Relaxed structures: Pm-3m MgAg(110) on I4/mcm Cr5B3(101)

6 cells of MgAg(110) on 3 of Cr5B3(101), with [2-2-1] along [1-3-1]; the film is strained by +0.7% and −1.4% in the plane and +0.2% along its normal. The learned potential PET-MAD placed the film on the substrate, for up to three pairs of terminations. DFT then relaxed up to 6 Å on each side of the interface, with the rest of the substrate held and the rest of the film rigid, and the same atoms of each slab alone.

The interface (30 Ag, 45 B, 75 Cr and 30 Mg atoms), relaxed in r2SCAN+rVV10:
180
Lattice="8.1065 5.6114 0 -8.1065 5.6114 0 0 0 35.84" pbc="T T F"
Cr -3.66 2.648 6.863
Cr 1.744 2.648 6.863
Cr -0.958 8.259 6.863
B -4.759 4.439 6.953
B 0.645 4.439 6.953
B 6.05 4.439 6.953
Cr -0.822 2.998 7.565
Cr -2.75 4.586 7.56
Cr 2.654 4.586 7.56
Cr -3.524 8.609 7.565
Cr 1.88 8.609 7.565
Cr -0.048 10.197 7.56
Cr -4.45 6.455 7.744
Cr 0.954 6.455 7.744
Cr 6.358 6.455 7.744
B -6.081 5.104 7.837
B -0.676 5.104 7.837
B 4.728 5.104 7.837
Cr 0.922 1.318 8.373
Cr -1.78 6.929 8.373
Cr 3.624 6.929 8.373
B -2.674 2.587 8.743
B 2.731 2.587 8.743
B 0.028 8.198 8.743
Cr -4.482 3.935 9.051
Cr 0.922 3.935 9.051
Cr -1.78 9.547 9.051
B -3.316 5.728 9.32
B 2.088 5.728 9.32
B 7.492 5.728 9.32
Cr -1.744 4.347 9.73
Cr 3.66 4.347 9.73
Cr 0.958 9.958 9.73
Cr -5.4 6.028 9.844
Cr 0.004 6.028 9.844
Cr 5.409 6.028 9.844
Cr -0.914 2.138 10.018
Cr -3.616 7.749 10.018
Cr 1.789 7.749 10.018
B 0.648 0.727 10.427
B -2.054 6.338 10.427
B 3.35 6.338 10.427
Cr -3.626 2.539 10.744
Cr 1.778 2.539 10.744
Cr -0.924 8.151 10.744
B -5.403 3.88 11.063
B 0.001 3.88 11.063
B 5.405 3.88 11.063
Cr -3.623 5.211 11.379
Cr 1.782 5.211 11.379
Cr 7.186 5.211 11.379
B -4.766 7.012 11.681
B 0.638 7.012 11.681
B 6.042 7.012 11.681
Cr -6.331 5.612 12.121
Cr -0.926 5.612 12.121
Cr 4.478 5.612 12.121
Cr 0 1.708 12.24
Cr -2.702 7.319 12.24
Cr 2.702 7.319 12.24
Cr -1.776 3.415 12.359
Cr 3.629 3.415 12.359
Cr 0.926 9.027 12.359
B 2.064 2.015 12.799
B -0.638 7.626 12.799
B 4.766 7.626 12.799
Cr -4.471 3.826 13.112
Cr 0.931 3.829 13.112
Cr -1.775 9.435 13.112
B -2.696 5.162 13.437
B 2.716 5.161 13.437
B 0.01 10.777 13.42
Cr -4.475 6.494 13.743
Cr 0.923 6.489 13.74
Cr 6.321 6.499 13.743
B -0.632 2.694 14.037
B -3.336 8.314 14.049
B 2.07 8.307 14.033
Cr 0.931 1.303 14.485
Cr -1.783 6.909 14.502
Cr 3.628 6.902 14.492
Cr -2.702 3.019 14.614
Cr 2.711 3.022 14.622
Cr 0 8.629 14.594
Cr -6.336 4.695 14.751
Cr -0.94 4.68 14.758
Cr 4.473 4.704 14.794
B -4.789 3.334 15.172
B 0.646 3.319 15.166
B -2.075 8.94 15.18
Cr 7.175 5.093 15.44
Cr -3.611 5.09 15.497
Cr 1.801 5.098 15.489
B -5.421 6.457 15.742
B -0.039 6.428 15.764
B 5.382 6.444 15.801
Cr -0.932 2.17 16.071
Cr -3.651 7.821 16.104
Cr 1.754 7.774 16.058
B 0.69 9.572 16.51
B -2.034 3.935 16.611
B 3.374 3.994 16.598
Cr -3.68 2.611 16.751
Cr 1.78 2.599 16.825
Cr -0.921 8.224 16.777
Cr -7.242 6.02 16.936
Cr 0.056 4.286 16.992
Cr -1.852 5.983 17.042
Cr -5.378 4.268 17.108
Cr 5.456 4.283 17.11
Cr 3.589 6.029 17.129
B -0.569 10.209 17.463
B -3.311 4.536 17.638
B 2.082 4.613 17.619
Cr -4.437 6.379 17.624
Cr 6.426 6.347 17.71
Cr 0.847 6.359 17.653
B -2.599 7.742 17.913
B 2.619 7.769 17.93
B -0.01 2.174 17.967
Mg 3.813 3.05 19.195
Mg -1.298 4.366 19.335
Mg -3.743 2.622 19.502
Ag 1.208 3.548 19.57
Mg -6.491 6.269 19.552
Ag -0.955 7.133 19.568
Ag 1.529 8.925 19.602
Ag 4.731 5.519 19.738
Mg -1.081 9.852 19.683
Mg 2.108 6.167 19.841
Ag -3.693 5.443 19.911
Ag -1.026 1.671 20.042
Ag 0.295 5.29 21.847
Ag -2.381 3.506 21.932
Ag -4.971 7.193 21.872
Ag 0.36 10.905 21.947
Mg -5.114 4.371 21.994
Mg 3.048 4.377 22.005
Mg 0.343 8.096 21.999
Ag -2.432 9.024 21.968
Mg 0.441 2.526 22.115
Mg 5.77 6.233 22.146
Mg -2.296 6.279 22.07
Ag 3.156 7.215 22.087
Ag -0.983 1.575 24.35
Ag 1.719 3.445 24.35
Mg -0.983 4.381 24.35
Ag -3.685 5.316 24.35
Ag 4.421 5.316 24.35
Mg -6.388 6.251 24.35
Mg 1.719 6.251 24.35
Ag -0.983 7.186 24.35
Mg -3.685 8.122 24.35
Mg 4.421 8.121 24.35
Ag 1.719 9.057 24.35
Mg -0.983 9.992 24.35
Mg 0.371 2.51 26.611
Mg -5.033 4.381 26.611
Mg 3.073 4.381 26.611
Mg -2.331 6.251 26.611
Mg 5.775 6.251 26.611
Mg 0.371 8.121 26.611
Ag -2.333 3.444 26.703
Ag 0.37 5.315 26.703
Ag -5.035 7.185 26.703
Ag 3.072 7.185 26.703
Ag -2.333 9.056 26.703
Ag 0.37 10.926 26.703
Ag -0.978 1.573 28.827
Ag 1.724 3.444 28.827
Ag -3.68 5.314 28.827
Ag 4.427 5.314 28.827
Ag -0.978 7.185 28.827
Ag 1.724 9.055 28.827
Mg -0.979 4.38 29.07
Mg -6.383 6.25 29.07
Mg 1.723 6.25 29.07
Mg -3.681 8.121 29.07
Mg 4.425 8.121 29.07
Mg -0.979 9.991 29.07

The strained slab of Pm-3m MgAg(110) alone (30 Ag and 30 Mg atoms), relaxed in r2SCAN+rVV10:
60
Lattice="8.1065 5.6114 0 -8.1065 5.6114 0 0 0 23.04" pbc="T T F"
Mg -1.005 4.364 6.737
Mg -6.409 6.234 6.737
Mg 1.697 6.234 6.737
Mg -3.707 8.105 6.737
Mg 4.399 8.105 6.737
Mg -1.005 9.975 6.737
Ag -1.005 1.558 6.966
Ag 1.697 3.429 6.966
Ag -3.707 5.299 6.966
Ag 4.399 5.299 6.966
Ag -1.005 7.169 6.966
Ag 1.697 9.04 6.966
Ag -2.357 3.429 9.144
Ag 0.345 5.3 9.144
Ag -5.059 7.17 9.144
Ag 3.047 7.17 9.144
Ag -2.357 9.041 9.144
Ag 0.345 10.911 9.144
Mg 0.345 2.494 9.193
Mg -5.059 4.364 9.193
Mg 3.047 4.364 9.193
Mg -2.357 6.235 9.193
Mg 5.749 6.235 9.193
Mg 0.345 8.106 9.193
Ag -1.007 1.559 11.522
Ag 1.695 3.43 11.522
Mg -1.007 4.365 11.522
Ag -3.709 5.3 11.522
Ag 4.397 5.3 11.522
Mg -6.411 6.236 11.522
Mg 1.695 6.236 11.522
Ag -1.007 7.171 11.522
Mg -3.709 8.106 11.522
Mg 4.397 8.106 11.522
Ag 1.695 9.041 11.522
Mg -1.007 9.977 11.522
Mg 0.347 2.494 13.783
Mg -5.057 4.365 13.783
Mg 3.049 4.365 13.783
Mg -2.355 6.235 13.783
Mg 5.751 6.235 13.783
Mg 0.347 8.106 13.783
Ag -2.356 3.429 13.875
Ag 0.346 5.299 13.875
Ag -5.059 7.17 13.875
Ag 3.048 7.17 13.875
Ag -2.357 9.04 13.875
Ag 0.346 10.911 13.875
Ag -1.002 1.558 15.999
Ag 1.7 3.428 15.999
Ag -3.704 5.299 15.999
Ag 4.403 5.299 15.999
Ag -1.002 7.169 15.999
Ag 1.7 9.04 15.999
Mg -1.003 4.364 16.242
Mg -6.407 6.235 16.242
Mg 1.699 6.235 16.242
Mg -3.705 8.105 16.242
Mg 4.401 8.105 16.242
Mg -1.003 9.976 16.242

The interface (30 Ag, 45 B, 75 Cr and 30 Mg atoms), relaxed in r2SCAN+rVV10:
180
Lattice="8.1065 5.6114 0 -8.1065 5.6114 0 0 0 35.84" pbc="T T F"
Cr 1 1.423 6.756
Cr -1.702 7.034 6.756
Cr 3.702 7.034 6.756
B -2.696 2.552 7.094
B 2.708 2.552 7.094
B 0.006 8.163 7.094
Cr -4.35 3.882 7.35
Cr 1.055 3.882 7.35
Cr -1.648 9.494 7.35
B -3.306 5.748 7.474
B 2.098 5.748 7.474
B 7.502 5.748 7.474
Cr -5.401 6.105 7.938
Cr 0.003 6.105 7.938
Cr 5.408 6.105 7.938
Cr -1.808 4.319 7.97
Cr 3.596 4.319 7.97
Cr 0.894 9.931 7.97
Cr -0.9 2.149 8.206
Cr -3.603 7.761 8.206
Cr 1.802 7.761 8.206
B 0.652 0.722 8.636
B -2.05 6.333 8.636
B 3.354 6.333 8.636
Cr -3.665 2.607 9.014
Cr 1.739 2.607 9.014
Cr -0.963 8.218 9.014
B -5.428 3.925 9.245
B -0.024 3.925 9.245
B 5.381 3.925 9.245
Cr -3.621 5.234 9.58
Cr 1.784 5.234 9.58
Cr 7.188 5.234 9.58
B -4.777 7.018 9.864
B 0.628 7.018 9.864
B 6.032 7.018 9.864
Cr -6.327 5.626 10.297
Cr -0.923 5.626 10.297
Cr 4.481 5.625 10.297
Cr -0.008 1.718 10.448
Cr -2.711 7.329 10.448
Cr 2.694 7.329 10.448
Cr -1.781 3.427 10.562
Cr 3.623 3.427 10.562
Cr 0.921 9.038 10.562
B 2.063 2.018 11.01
B -0.639 7.629 11.01
B 4.766 7.629 11.01
Cr -4.482 3.845 11.306
Cr 0.922 3.845 11.306
Cr -1.78 9.456 11.306
B -2.696 5.173 11.613
B 2.708 5.173 11.613
B 0.006 10.785 11.613
Cr -4.478 6.504 11.938
Cr 0.926 6.504 11.938
Cr 6.331 6.504 11.938
B -0.638 2.702 12.242
B -3.34 8.313 12.242
B 2.064 8.313 12.242
Cr 0.926 1.302 12.682
Cr -1.776 6.913 12.682
Cr 3.629 6.913 12.682
Cr -2.702 3.009 12.801
Cr 2.702 3.009 12.801
Cr 0 8.62 12.801
Cr -6.331 4.722 12.926
Cr -0.924 4.721 12.915
Cr 4.482 4.715 12.931
B -4.776 3.327 13.359
B 0.638 3.322 13.362
B -2.071 8.926 13.375
Cr -3.626 5.116 13.677
Cr 1.783 5.115 13.666
Cr 7.182 5.104 13.676
B -5.397 6.461 14.006
B -0.001 6.465 13.988
B 5.413 6.461 13.975
Cr -0.921 2.188 14.292
Cr -3.623 7.799 14.329
Cr 1.771 7.8 14.287
B -2.06 3.997 14.62
B 3.349 3.991 14.635
B 0.632 9.599 14.628
Cr -3.624 2.59 15.005
Cr 1.785 2.59 15.024
Cr -0.945 8.193 15.057
Cr -5.409 4.324 15.194
Cr -0.001 4.326 15.175
Cr 5.412 4.293 15.227
Cr -7.166 5.999 15.311
Cr -1.767 6.009 15.301
Cr 3.649 6.007 15.275
B -3.314 4.616 15.741
B 2.104 4.639 15.735
B -0.601 10.22 15.772
Cr 0.92 6.417 16.037
Cr 6.354 6.396 16.014
Cr -4.492 6.415 16.109
B -0.014 2.154 16.304
B 2.675 7.79 16.293
B -2.724 7.812 16.407
Cr -1.784 3.477 16.648
Cr 0.922 9.071 16.629
Cr 3.594 3.534 16.698
B 4.755 5.272 17.137
Cr 0.893 3.902 17.222
B -6.098 5.207 17.179
B -0.692 5.233 17.192
Cr -4.453 3.869 17.303
Cr 4.541 7.358 17.314
Cr -1.71 9.56 17.425
Cr -0.013 0.184 17.539
Cr 1.786 1.72 17.465
Cr -2.736 5.759 17.479
Cr 2.683 5.865 17.477
Cr -0.922 7.282 17.503
B 0.659 5.839 18.074
B 6.02 6.087 18.099
B -4.83 5.833 18.18
Ag -0.714 2.456 19.095
Mg -3.617 7.696 19.202
Mg 1.656 9.517 19.369
Ag 4.43 4.809 19.518
Mg 1.838 3.849 19.694
Mg -1.009 5.322 19.681
Ag -3.721 4.778 19.903
Ag 1.623 6.738 19.91
Mg 4.471 7.603 19.9
Ag -0.907 8.371 19.915
Ag -6.426 6.589 19.988
Mg 7.108 5.487 20.063
Ag 3.037 2.783 22.029
Ag -2.377 6.558 21.965
Ag 2.964 8.496 22.016
Mg 0.279 1.951 22.091
Mg -2.329 3.75 22.114
Ag 0.389 4.729 22.143
Mg 3.083 5.629 22.057
Mg -2.421 9.356 22.09
Ag 0.457 10.286 22.142
Mg -5.028 5.645 22.186
Ag 5.725 6.559 22.23
Mg 0.323 7.501 22.206
Ag -1.005 2.826 24.453
Mg 1.697 3.761 24.453
Ag -3.707 4.696 24.453
Ag 4.399 4.696 24.453
Mg -1.005 5.632 24.453
Mg 7.101 5.632 24.453
Ag -6.41 6.567 24.453
Ag 1.697 6.567 24.453
Mg -3.707 7.502 24.453
Mg 4.399 7.502 24.453
Ag -1.005 8.437 24.453
Mg 1.697 9.373 24.453
Mg 0.342 1.891 26.714
Mg -2.36 3.761 26.714
Mg -5.062 5.632 26.714
Mg 3.045 5.632 26.714
Mg 0.343 7.502 26.714
Mg -2.36 9.372 26.714
Ag 3.046 2.825 26.806
Ag 0.344 4.695 26.806
Ag -2.358 6.566 26.806
Ag 5.748 6.566 26.806
Ag 3.046 8.436 26.806
Ag 0.344 10.307 26.806
Ag -1.011 2.824 28.93
Ag -3.713 4.695 28.93
Ag 4.393 4.695 28.93
Ag -6.415 6.565 28.93
Ag 1.691 6.565 28.93
Ag -1.011 8.436 28.93
Mg 1.693 3.76 29.173
Mg -1.009 5.631 29.173
Mg 7.097 5.631 29.173
Mg -3.712 7.501 29.173
Mg 4.395 7.501 29.173
Mg 1.693 9.372 29.173

The interface (30 Ag, 45 B, 75 Cr and 30 Mg atoms), relaxed in r2SCAN+rVV10:
180
Lattice="8.1065 5.6114 0 -8.1065 5.6114 0 0 0 35.84" pbc="T T F"
B -2.597 2.636 6.778
B 2.807 2.636 6.778
B 0.105 8.248 6.778
Cr -4.307 3.908 6.942
Cr 1.097 3.908 6.942
Cr -1.605 9.519 6.942
B -3.322 5.729 7.12
B 2.083 5.729 7.12
B 7.487 5.729 7.12
Cr -1.805 4.357 7.625
Cr 3.599 4.357 7.625
Cr -5.345 6.052 7.59
Cr 0.06 6.052 7.59
Cr 5.464 6.052 7.59
Cr 0.897 9.968 7.625
Cr -0.966 2.131 7.881
Cr -3.668 7.743 7.881
Cr 1.736 7.743 7.881
B 0.666 0.782 8.05
B -2.036 6.394 8.05
B 3.368 6.394 8.05
Cr -3.649 2.588 8.565
Cr 1.755 2.588 8.565
Cr -0.947 8.199 8.565
B -5.418 3.92 8.835
B -0.014 3.92 8.835
B 5.39 3.92 8.835
Cr -3.623 5.237 9.194
Cr 1.781 5.237 9.194
Cr 7.186 5.237 9.194
B -4.783 7.01 9.48
B 0.621 7.01 9.48
B 6.026 7.01 9.48
Cr -6.352 5.637 9.876
Cr -0.948 5.637 9.876
Cr 4.457 5.637 9.876
Cr 0.003 1.706 10.027
Cr -2.699 7.317 10.027
Cr 2.705 7.317 10.027
Cr -1.782 3.433 10.157
Cr 3.623 3.433 10.157
Cr 0.921 9.044 10.157
B 2.062 2.021 10.596
B -0.641 7.632 10.596
B 4.764 7.632 10.596
Cr -4.482 3.844 10.891
Cr 0.922 3.844 10.891
Cr -1.78 9.456 10.891
B -2.697 5.176 11.209
B 2.707 5.176 11.209
B 0.005 10.787 11.209
Cr -4.48 6.507 11.535
Cr 0.924 6.507 11.535
Cr 6.328 6.507 11.535
B -0.638 2.702 11.833
B -3.34 8.313 11.833
B 2.064 8.313 11.833
Cr 0.926 1.302 12.273
Cr -1.776 6.913 12.273
Cr 3.629 6.913 12.273
Cr -2.702 3.009 12.392
Cr 2.702 3.009 12.392
Cr 0 8.62 12.392
Cr -6.331 4.716 12.511
Cr -0.926 4.716 12.511
Cr 4.478 4.716 12.511
B -4.765 3.317 12.957
B 0.636 3.316 12.963
B -2.069 8.926 12.956
Cr -3.624 5.113 13.271
Cr 1.777 5.111 13.273
Cr 7.175 5.114 13.251
B -5.399 6.466 13.584
B -0.004 6.46 13.566
B 5.4 6.463 13.578
Cr -0.929 2.184 13.886
Cr -3.628 7.795 13.889
Cr 1.782 7.799 13.879
B -2.059 3.99 14.222
B 3.339 3.992 14.226
B 0.644 9.601 14.195
Cr -3.624 2.595 14.64
Cr -0.923 8.192 14.62
Cr 1.783 2.599 14.651
Cr -5.401 4.33 14.77
Cr -0.002 4.322 14.789
Cr 5.392 4.322 14.778
Cr -7.168 5.987 14.885
Cr -1.764 5.982 14.914
Cr 3.64 5.99 14.912
B -3.322 4.62 15.336
B 2.08 4.622 15.35
B -0.629 10.218 15.279
Cr -4.513 6.396 15.631
Cr 0.9 6.398 15.57
Cr 6.287 6.395 15.611
B 0.036 2.159 15.883
B -2.683 7.745 15.883
B 2.731 7.744 15.896
Cr 0.928 9.051 16.238
Cr -1.775 3.435 16.293
Cr 3.62 3.461 16.303
B -6.088 5.222 16.813
B 4.737 5.237 16.796
B -0.675 5.253 16.787
Cr -4.458 3.875 16.91
Cr -1.736 9.492 16.87
Cr -0.023 0.107 16.989
Cr 0.949 3.914 16.962
Cr 2.695 5.766 17.139
Cr 1.831 1.698 17.208
Cr -2.729 5.689 17.152
Cr -0.92 7.332 17.222
Cr 4.553 7.324 17.187
B 0.667 5.971 17.576
Cr -0.896 1.984 17.784
B -4.773 5.837 17.763
B 6.084 5.788 17.759
Cr -3.626 7.644 17.768
Cr 1.727 7.769 17.793
Ag 2.851 3.877 19.122
Mg -2.46 3.743 19.283
Ag -5.223 4 19.603
Mg -2.418 9.404 19.579
Mg -7.716 5.385 19.666
Mg 0.411 5.351 19.728
Ag -2.18 6.521 19.814
Mg 3.21 6.783 19.792
Ag 0.441 2.573 19.876
Ag 5.891 6.608 19.914
Mg -5.048 6.908 19.918
Ag 0.213 8.247 19.864
Ag -0.982 4.383 21.938
Ag -3.613 2.516 22.01
Mg 1.853 3.506 22.049
Mg -3.644 5.278 22.042
Ag -3.577 8.116 22.015
Ag -0.965 10 22.012
Mg 4.478 5.307 22.099
Ag 1.744 6.293 22.148
Mg 1.762 9.084 22.07
Mg -0.9 1.606 22.168
Ag -6.381 6.265 22.156
Mg -0.93 7.189 22.169
Ag 0.423 2.514 24.416
Mg -2.279 3.449 24.416
Ag -4.981 4.384 24.416
Ag 3.126 4.384 24.416
Mg -7.683 5.319 24.416
Mg 0.424 5.319 24.416
Ag -2.279 6.254 24.416
Ag 5.828 6.254 24.416
Mg -4.981 7.19 24.416
Mg 3.126 7.19 24.416
Ag 0.423 8.125 24.416
Mg -2.279 9.06 24.416
Mg -0.924 1.578 26.678
Mg 1.778 3.449 26.678
Mg -3.627 5.319 26.678
Mg 4.48 5.319 26.678
Mg -0.924 7.189 26.678
Mg 1.778 9.06 26.678
Ag -3.628 2.512 26.77
Ag -0.926 4.383 26.77
Ag -6.33 6.253 26.77
Ag 1.776 6.253 26.77
Ag -3.628 8.124 26.77
Ag -0.926 9.994 26.77
Ag 0.429 2.512 28.894
Ag -4.975 4.382 28.894
Ag 3.131 4.382 28.894
Ag -2.273 6.253 28.894
Ag 5.833 6.253 28.894
Ag 0.429 8.123 28.894
Mg -2.275 3.448 29.137
Mg -7.679 5.318 29.137
Mg 0.428 5.318 29.137
Mg -4.977 7.189 29.137
Mg 3.13 7.189 29.137
Mg -2.275 9.059 29.137
